Relaxed structures: amorphous Sb6Se60Te34

A learned potential made each cell by melting and quenching, and DFT then relaxed it at 0 K.

A cell of the glass, with its volume free (Sb6Se60Te34), relaxed in r2SCAN+rVV10:
100
Lattice="14.6699 0 0 0 14.6699 0 0 0 14.6699" pbc="T T T"
Se 0.654 7.384 0.062
Te 1.572 11.954 0.079
Se 3.128 0.108 0.259
Se 5.876 2.739 0.487
Se 11.449 3.724 0.567
Te 9.85 12.189 0.573
Te 6.728 9.574 0.66
Se 0.248 2.355 0.782
Se 9.17 9.807 1.411
Te 9.009 1.499 1.641
Te 12.61 1.655 1.593
Te 6.316 6.546 1.59
Te 12.673 8.334 1.811
Sb 2.123 8.509 1.913
Se 0.6 10.715 2.077
Te 0.282 4.842 2.176
Se 5.784 4.03 2.445
Te 5.292 11.303 2.409
Te 1.973 0.565 2.519
Se 2.661 5.002 2.548
Se 10.802 6.859 2.512
Se 7.46 14.31 2.53
Te 8.701 3.538 3.441
Se 14.379 7.527 3.54
Se 8.906 12.848 3.721
Se 3.526 13.741 4.043
Se 8.006 7.324 4.112
Se 11.631 10.448 4.102
Se 11.221 3.231 4.216
Se 14.364 3.512 4.423
Te 5.232 0.93 4.577
Te 6.788 11.209 4.703
Te 11.893 13.964 4.694
Se 4.292 7.524 4.79
Se 14.467 14.05 4.859
Se 2.497 10.537 5.132
Se 6.185 6.222 5.218
Sb 11.564 8.056 5.202
Se 10.917 5.022 5.746
Se 0.976 4.751 5.901
Se 9.017 1.174 6.205
Se 9.131 7.994 6.18
Te 3.106 1.766 6.279
Te 4.57 9.673 6.344
Te 0.408 9.589 6.492
Te 11.771 11.524 6.513
Sb 6.471 3.15 6.77
Te 7.069 14.067 6.969
Se 4.049 4.009 7.093
Se 14.129 6.071 7.18
Te 11.197 0.592 7.325
Te 0.66 13.692 7.27
Se 8.768 10.606 7.458
Se 12.227 9.037 7.564
Se 4.598 12.339 7.863
Se 14.496 1.407 8.006
Se 10.932 4.446 7.984
Se 7.575 5.044 8.18
Se 6.184 1.258 8.603
Se 13.262 4.489 8.662
Se 7.065 9.291 8.651
Se 2.159 6.648 8.891
Se 0.964 10.179 8.883
Te 8.629 12.776 8.939
Se 4.396 7.242 9.489
Se 9.819 7.069 9.709
Se 11.994 12.088 9.735
Te 3.013 14.224 9.75
Se 10.85 1.693 9.89
Se 1.849 4.545 9.928
Sb 5.735 11.285 9.943
Te 14.391 12.325 10.043
Te 7.983 3.455 10.187
Te 14.065 1.198 10.506
Se 4.018 9.304 10.63
Te 12.986 8.504 11.105
Te 8.994 9.063 11.085
Se 1.853 1.381 11.229
Se 9.584 5.319 11.258
Se 5.811 3.826 11.467
Te 10.114 14.482 11.492
Se 3.427 12.506 11.586
Te 5.934 14.357 11.857
Sb 6.176 6.31 12.217
Te 0.914 4.922 12.303
Se 14.494 10.216 12.258
Se 13.05 5.376 12.357
Se 8.041 1.042 12.53
Se 11.035 8.535 12.77
Sb 2.437 7.824 12.851
Se 8.718 11.823 12.904
Se 11.961 3.344 12.964
Se 6.486 12.356 13.426
Se 4.031 5.838 13.569
Se 11.307 0.304 13.689
Te 12.382 11.235 13.752
Te 3.582 2.496 14.1
Te 13.994 13.516 14.086
Se 7.812 5.965 14.321
Se 3.619 9.498 14.529

A cell of the glass, with its volume free (Sb6Se60Te34), relaxed in r2SCAN+rVV10:
100
Lattice="14.7797 0 0 0 14.7797 0 0 0 14.7797" pbc="T T T"
Te 13.845 6.009 0.006
Te 2.09 7.263 0.323
Se 7.901 0.78 0.351
Se 4.411 13.963 0.512
Te 10.213 8.602 0.659
Se 10.998 13.06 1.071
Te 8.298 4.766 1.224
Se 5.934 7.518 1.188
Se 2.642 4.957 1.298
Se 12.704 9.26 1.333
Se 1.204 14.531 1.412
Se 11.957 2.708 1.469
Sb 7.446 11.476 1.477
Te 3.867 8.874 1.936
Sb 2.732 12.446 1.934
Te 5.208 1.999 2.119
Se 13.867 5.998 2.511
Te 13.023 12.283 2.507
Te 8.333 14.257 2.545
Se 6.218 4.281 2.649
Se 12.282 7.737 3.05
Se 5.597 10.976 3.168
Te 14.318 14.597 3.361
Te 0.83 9.98 3.534
Te 10.613 3.231 3.62
Se 6.256 0.472 3.834
Se 9.337 10.998 3.769
Sb 7.635 8.974 4.292
Se 5.572 6.795 4.653
Se 1.86 7.097 4.785
Se 3.573 3.853 4.91
Se 2.826 0.916 5.016
Se 2.456 13.422 5.238
Te 11.904 10.835 5.297
Te 12.617 3.604 5.43
Se 9.618 7.39 5.369
Se 1.574 4.869 5.602
Se 13.233 6.068 5.835
Se 1.169 10.565 5.96
Se 9.921 14.536 6.12
Te 3.853 7.958 6.172
Te 8.221 12.112 6.183
Te 7.116 5.388 6.289
Se 4.435 12.639 6.321
Se 6.923 9.791 6.637
Se 5.129 3.669 6.695
Se 13.84 11.746 6.66
Te 12.924 14.715 6.893
Se 1.726 1.801 7.083
Te 10.512 8.953 7.145
Se 8.46 3.033 7.26
Se 1.161 8.653 7.692
Se 10.178 4.564 7.823
Se 0.569 0.007 7.941
Te 12.438 6.845 8.198
Te 9.56 0.381 8.521
Se 3.866 12.972 8.551
Se 11.956 1.464 8.719
Te 3.334 5.319 8.747
Se 7.611 12.859 8.716
Se 4.524 0.454 8.986
Te 14.286 4.696 9.188
Se 7.364 6.785 9.417
Te 1.03 10.447 9.507
Se 4.514 9.355 9.553
Se 9.762 12.741 9.711
Se 1.411 6.492 10.045
Sb 9.316 5.295 10.142
Se 13.386 10.106 10.255
Se 4.222 3.688 10.535
Se 8.043 3.056 10.609
Te 1.992 2.415 10.752
Se 6.326 10.169 10.791
Te 13.815 13.423 10.785
Se 6.027 14.768 10.793
Te 9.986 9.353 11.36
Se 13.181 4.368 11.455
Te 3.097 8.556 11.541
Te 11.73 6.998 11.672
Sb 7.14 7.906 11.84
Se 2.986 13.05 11.782
Se 14.392 0.805 11.993
Se 4.784 6.835 12.329
Te 13.777 8.724 12.438
Se 5.227 1.353 12.532
Se 10.729 0.763 12.621
Te 2.709 0.537 12.925
Se 8.518 3.104 12.916
Se 12.69 12.36 12.85
Te 0.998 3.863 12.996
Se 1.1 12.131 12.963
Te 8.696 14.057 13.22
Se 7.132 4.933 13.718
Se 10.051 10.476 13.709
Te 5.763 12.258 13.997
Se 3.448 3.792 14.208
Sb 12.582 14.582 14.201
Te 11.447 4.49 14.505
Se 7.335 8.945 14.745
Se 2.131 10.856 14.664

A cell of the glass, with its volume free (Sb6Se60Te34), relaxed in r2SCAN+rVV10:
100
Lattice="14.8251 0 0 0 14.8251 0 0 0 14.8251" pbc="T T T"
Te 10.984 4.603 0.052
Se 6.782 11.021 0.235
Te 4.255 11.753 0.181
Te 0.379 7.283 0.361
Se 5.55 5.123 0.942
Se 13.58 12.108 0.874
Se 11.468 8.497 1.076
Te 14.428 4.956 1.669
Te 3.193 1.484 1.9
Se 3.368 8.861 1.892
Se 10.799 10.586 1.923
Te 8.18 2.385 2.168
Se 9.801 13.742 2.166
Se 10.208 4.026 2.394
Se 2.314 12.487 2.403
Te 2.199 5.34 2.661
Se 14.585 9.397 2.82
Se 6.433 4.087 2.853
Te 5.997 14.707 2.869
Sb 5.657 8.563 3.081
Te 0.283 13.916 3.143
Te 11.482 0.723 3.216
Sb 11.628 7.032 3.209
Sb 8.733 10.011 3.443
Se 8.078 13.345 3.715
Se 9.143 7.477 3.769
Se 2.73 3.207 3.862
Sb 2.098 10.019 3.854
Se 13.364 2.895 4.235
Se 13.589 12.179 4.357
Se 5.309 10.811 4.471
Se 5.198 6.886 4.932
Se 5.413 1.115 5.035
Te 13.042 8.909 4.965
Se 1.409 0.176 5.184
Te 2.516 7.033 5.353
Te 12.052 13.964 5.419
Se 9.632 10.761 5.828
Te 14.457 6.387 5.944
Se 7.601 3.662 5.986
Se 11.044 5.014 6.035
Te 9.088 1.632 6.246
Te 14.124 1.587 6.159
Se 5.782 10.243 6.702
Te 4.519 14.185 6.672
Se 8.908 5.421 6.925
Sb 8.124 8.932 6.937
Se 1.831 11.755 6.874
Se 3.213 3.81 7.092
Te 0.669 4.013 7.529
Se 11.482 8.639 7.546
Te 6.992 13.25 7.533
Te 14.804 10.246 7.743
Se 1.967 8.112 7.814
Se 12.898 12.161 8.015
Te 12.117 4.298 8.241
Se 8.097 0.574 8.344
Se 11.655 1.454 8.274
Se 14.484 13.894 8.52
Se 3.15 11.969 8.788
Te 13.065 7.134 8.851
Se 7.864 10.034 9.295
Se 6.991 6.168 9.366
Te 3.701 9.344 9.37
Te 4.046 3.53 9.486
Se 13.301 0.616 9.801
Te 4.629 6.084 10.356
Te 10.943 10.771 10.529
Se 2.237 0.373 10.677
Te 8.537 3.748 10.713
Se 10.72 13.369 10.701
Se 6.059 0.978 10.808
Se 13.533 10.537 10.892
Sb 8.347 8.053 10.991
Se 2.09 9.382 11.194
Se 1.496 6.222 11.316
Se 11.89 7 11.257
Se 8.469 13.579 11.322
Te 4.517 14.016 11.314
Se 0.901 3.911 11.505
Se 10.293 1.801 11.62
Se 11.96 4.657 11.57
Se 0.928 13.762 11.95
Se 6.1 8.786 12.142
Se 9.949 9.96 12.631
Se 4.71 2.464 12.927
Se 13.871 4.167 12.901
Se 13.821 9.361 12.906
Te 7.429 4.388 13.123
Te 2.565 6.701 13.587
Se 9.834 1.35 13.822
Te 8.558 13.793 13.805
Se 0.708 0.122 14.018
Se 13.293 0.724 14.031
Se 9.116 6.14 14.068
Te 0.515 10.952 14.174
Te 4.377 14.429 14.206
Se 6.602 8.764 14.434
Se 12.198 13.405 14.369
Te 3.498 3.606 14.815

A cell of the glass, with its volume free (Sb6Se60Te34), relaxed in r2SCAN+rVV10:
100
Lattice="14.7923 0 0 0 14.7923 0 0 0 14.7923" pbc="T T T"
Te 5.726 0.929 0.147
Se 2.594 3.596 0.176
Te 10.967 4.9 0.356
Te 2.271 0.402 0.83
Te 8.448 10.217 0.829
Se 13.213 1.621 0.86
Se 9.915 8.159 0.976
Sb 7.14 6.501 1.074
Se 5.921 12.455 1.122
Se 14.099 3.799 1.15
Se 9.9 13.717 1.482
Se 2.017 12.768 1.619
Te 0.559 6.688 1.746
Se 10.307 2.967 1.926
Se 5.75 4.444 1.919
Se 12.056 9.156 2.21
Se 4.216 7.72 2.293
Se 3.272 9.809 2.576
Se 9.972 11.832 2.867
Te 12.93 6.956 3.187
Te 14.467 10.198 3.25
Se 6.328 0.111 3.37
Se 14.777 4.122 3.416
Te 5.321 11.251 3.499
Se 13.811 12.663 3.48
Te 7.159 9.365 3.816
Se 2.509 1.471 3.938
Se 11.518 3.349 3.91
Se 2.847 4.871 3.979
Se 8.929 5.929 3.956
Te 11.521 0.544 4.348
Se 7.627 1.855 4.357
Te 4.149 14.566 4.734
Te 4.217 6.844 4.931
Te 11.63 12.45 4.922
Se 9.804 7.814 5.228
Te 1.746 12.101 5.453
Te 9.411 4.067 5.612
Se 1.163 8.005 5.824
Te 13.566 8.946 5.879
Te 3.219 3.228 6.088
Te 8.751 0.622 6.304
Se 8.965 11.556 6.364
Se 3.645 10.977 6.675
Se 12.251 1.012 6.788
Se 14.555 1.12 6.759
Se 7.172 5.199 6.786
Te 0.181 3.742 7.214
Se 6.464 9.004 7.276
Se 10.358 9.91 7.259
Te 14.439 11.479 7.27
Se 11.855 5.99 7.514
Sb 8.699 7.711 7.612
Se 5.943 13.418 7.592
Te 3.745 5.708 7.672
Se 6.66 0.895 7.803
Te 1.17 6.733 8.125
Se 3.65 1.652 8.516
Se 13.034 7.871 8.462
Se 12.791 4.158 8.622
Sb 2.987 12.754 8.573
Se 6.875 4.036 8.821
Te 8.212 12.563 8.752
Se 5.755 8.237 9.428
Se 1.198 10.87 9.38
Te 11.18 12.383 9.471
Se 1.606 1.676 9.646
Sb 14.024 13.726 10.101
Se 4.597 11.907 10.416
Se 13 1.215 10.649
Se 7.934 5.145 10.6
Se 10.544 8.177 10.636
Te 10.404 0.427 10.805
Se 10.11 4.272 10.814
Te 6.147 1.06 10.887
Se 1.695 14.451 10.924
Se 6.817 9.673 10.968
Se 3.016 4.89 11.065
Te 12.32 10.445 11.123
Se 7.787 14.006 11.353
Se 13.953 6.249 11.455
Se 3.013 10.507 11.462
Se 2.845 7.194 11.618
Te 8.647 8.342 12.229
Se 9.989 2.477 12.324
Se 13.701 12.404 12.352
Sb 1.642 3.162 12.526
Se 13.973 4.15 12.502
Se 4.471 0.437 12.746
Te 13.045 7.836 13.227
Te 9.695 11.352 13.276
Se 5.927 6.819 13.562
Te 2.353 11.919 13.846
Te 3.441 7.442 14.085
Se 8.626 5.04 14.223
Te 4.963 10.949 14.179
Se 0.083 0.666 14.268
Sb 5.134 3.618 14.333
Se 11.283 13.097 14.463
Te 0.399 8.819 14.713

A cell of the glass, with its volume free (Sb6Se60Te34), relaxed in r2SCAN+rVV10:
100
Lattice="14.7444 0 0 0 14.7444 0 0 0 14.7444" pbc="T T T"
Te 13.272 7.625 0.152
Te 14.702 13.387 0.169
Sb 9.239 7.495 0.62
Se 2.706 9.838 0.94
Te 8.97 0.11 0.952
Te 1.971 4.586 0.988
Se 11.632 9.486 1
Se 2.191 2.029 1.141
Te 10.34 3.29 1.123
Se 8.492 12.34 1.117
Se 7.175 8.928 1.195
Te 12.482 14.264 1.665
Se 3.202 13.264 1.951
Se 5.261 2.354 2.151
Te 12.768 2.51 2.221
Se 13.312 6.11 2.388
Se 14.368 9.969 2.684
Te 5.167 11.545 2.718
Se 8.559 3.766 2.997
Te 10.148 11.629 2.963
Se 1.976 9.54 3.129
Se 1.194 1.509 3.207
Se 9.487 6.738 3.197
Se 7.263 1.813 3.316
Te 11.796 7.571 3.8
Te 7.55 9.831 3.848
Se 14.528 13.577 3.909
Te 3.709 14.634 4.027
Se 6.125 13.493 4.115
Se 10.861 0.493 4.293
Se 5.998 6.36 4.549
Se 1.034 6.672 4.486
Se 5.285 8.57 4.453
Te 13.579 11.242 4.727
Se 0.114 4.567 5.112
Te 9.574 13.255 5.404
Sb 13.147 0.454 5.54
Se 4.223 3.416 5.612
Te 10.089 3.723 5.658
Se 2.705 12.952 5.819
Se 2.525 7.16 6.321
Se 5.098 1.392 6.451
Se 7.329 6.65 6.536
Sb 1.788 9.681 6.503
Se 8.077 10.69 6.471
Sb 12.951 5.591 6.629
Te 10.46 9.756 6.567
Sb 4.984 11.797 6.588
Se 7.978 4.421 6.983
Se 12.551 13.182 7.149
Se 1.061 1.707 7.316
Te 2.32 3.869 7.262
Se 11.92 3.373 7.482
Se 9.882 0.066 7.828
Se 8.092 1.479 7.941
Te 10.194 7.377 7.945
Se 14.556 9.736 8.226
Se 3.579 10.267 8.249
Sb 3.368 0.032 8.434
Se 5.691 13.434 8.467
Se 14.71 5.934 8.618
Se 14.355 13.49 8.659
Se 4.457 2.376 9.247
Te 4.832 6.443 9.24
Se 13.173 0.564 9.715
Te 8.813 12.031 9.9
Se 6.388 4.735 10.136
Te 11.923 8.307 10.091
Te 0.388 2.107 10.249
Se 0.906 8.942 10.185
Se 13.078 5.919 10.313
Te 7.502 9.664 10.282
Te 7.369 1.394 10.507
Se 11.207 11.379 10.487
Te 2.56 5.471 10.7
Te 8.523 6.245 10.889
Se 2.371 14.08 10.896
Se 11.129 2.637 11.02
Se 3.346 11.94 11.179
Se 3.53 3.18 11.33
Te 9.727 0.424 11.4
Te 0.712 10.807 11.894
Se 10.709 7.338 12.09
Se 5.283 8.446 12.433
Se 13.2 9.473 12.553
Se 13.749 14.148 12.683
Se 8.758 4.58 12.849
Se 12.158 3.322 12.96
Te 14.443 1.966 13.09
Te 7.514 9.656 13.136
Se 4.915 0.769 13.332
Te 11.167 10.884 13.268
Te 6.185 13.212 13.325
Te 0.498 5.034 13.441
Se 3.991 11.998 13.495
Te 4.537 6.755 14.157
Se 11.087 14.618 14.246
Se 2.175 7.824 14.516
Se 5.936 2.434 14.607
Se 7.485 5.536 14.578

A cell of the glass, with its volume free (Sb6Se60Te34), relaxed in r2SCAN+rVV10:
100
Lattice="14.8257 0 0 0 14.8257 0 0 0 14.8257" pbc="T T T"
Se 4.304 1.043 0.044
Se 7.753 2.65 0.284
Se 6.623 9.757 0.353
Te 10.486 5.036 0.7
Te 9.446 0.865 0.856
Te 4.204 7.504 1.119
Se 12.018 7.638 1.18
Se 13.298 9.632 1.372
Te 1.497 7.603 1.495
Te 5.297 5.029 1.601
Se 8.718 6.5 1.772
Se 11.853 13.194 2.007
Se 0.69 0.421 2.096
Se 1.42 4.058 2.098
Se 0.567 11.691 2.204
Sb 2.558 13.332 2.392
Se 10.06 8.355 2.563
Te 7.906 12.618 2.704
Se 3.871 10.643 2.932
Se 12.875 2.437 3.161
Te 2.193 2.037 3.383
Se 10.256 11.817 3.408
Se 8.164 3.209 3.499
Te 11.355 4.408 3.742
Se 6.636 1.437 3.809
Sb 13.757 13.122 3.812
Se 13.082 6.277 4.095
Se 4.778 4.944 4.282
Se 7.053 8.908 4.501
Se 1.914 7.641 4.579
Se 12.871 10.689 4.766
Sb 5.71 11.299 4.803
Sb 2.102 10.41 4.855
Se 2.503 13.485 5.043
Te 7.965 14.351 4.991
Te 4.43 7.317 5.104
Se 4.85 13.928 5.309
Te 9.072 10.048 5.507
Te 13.625 1.915 5.57
Se 9.153 6.248 5.607
Te 7.714 4.338 5.849
Se 12.054 14.715 5.889
Te 14.428 5.29 6.056
Se 4.088 10.3 6.613
Se 7.737 11.835 6.706
Se 11.979 11.483 6.821
Te 5.317 2.08 7.192
Se 9.437 2.766 7.234
Se 14.817 8.843 7.246
Se 12.49 4.368 7.448
Se 11.302 7.932 7.547
Te 13.867 13.627 7.64
Te 7.794 0.866 7.856
Se 2.365 1.073 7.984
Se 0.05 1.046 8.568
Se 9.326 8.707 8.605
Te 4.847 7.257 8.737
Sb 12.954 9.863 8.727
Se 10.447 14.13 8.718
Se 1.445 5.468 8.751
Te 6.914 5.503 9.145
Te 1.399 8.037 9.27
Te 12.212 5.981 9.447
Te 0.655 11.588 9.392
Se 3.32 14.329 9.465
Te 5.154 3.378 9.62
Te 11.711 1.558 9.795
Se 10.109 12.492 10.386
Se 6.946 10.173 10.619
Te 4.494 10.857 10.601
Sb 7.524 12.765 10.642
Te 1.027 4.115 10.865
Se 9.946 9.103 10.851
Se 9.229 2.666 11.327
Te 13.083 3.92 11.258
Se 4.21 7.537 11.288
Se 13.291 0.246 11.353
Se 3.942 0.589 11.425
Se 0.379 12.514 11.783
Se 8.62 0.458 12.084
Se 4.093 5.349 12.213
Te 8.381 7.409 12.17
Se 12.212 7.786 12.458
Se 13.215 9.899 12.525
Te 6.931 2.469 12.62
Se 9.83 5.458 12.758
Te 1.504 10.61 13.1
Te 4.096 11.479 13.29
Se 7.377 12.794 13.316
Se 12.204 14.471 13.331
Se 6.073 5.127 13.454
Te 2.453 0.179 13.617
Se 0.857 2.497 13.604
Se 0.938 7.269 13.716
Se 9.48 11.899 13.826
Se 13.626 6.398 13.935
Se 12.449 11.035 14.507
Te 11.881 1.776 14.739
Se 2.327 3.865 14.745
Te 8.926 9.42 14.656
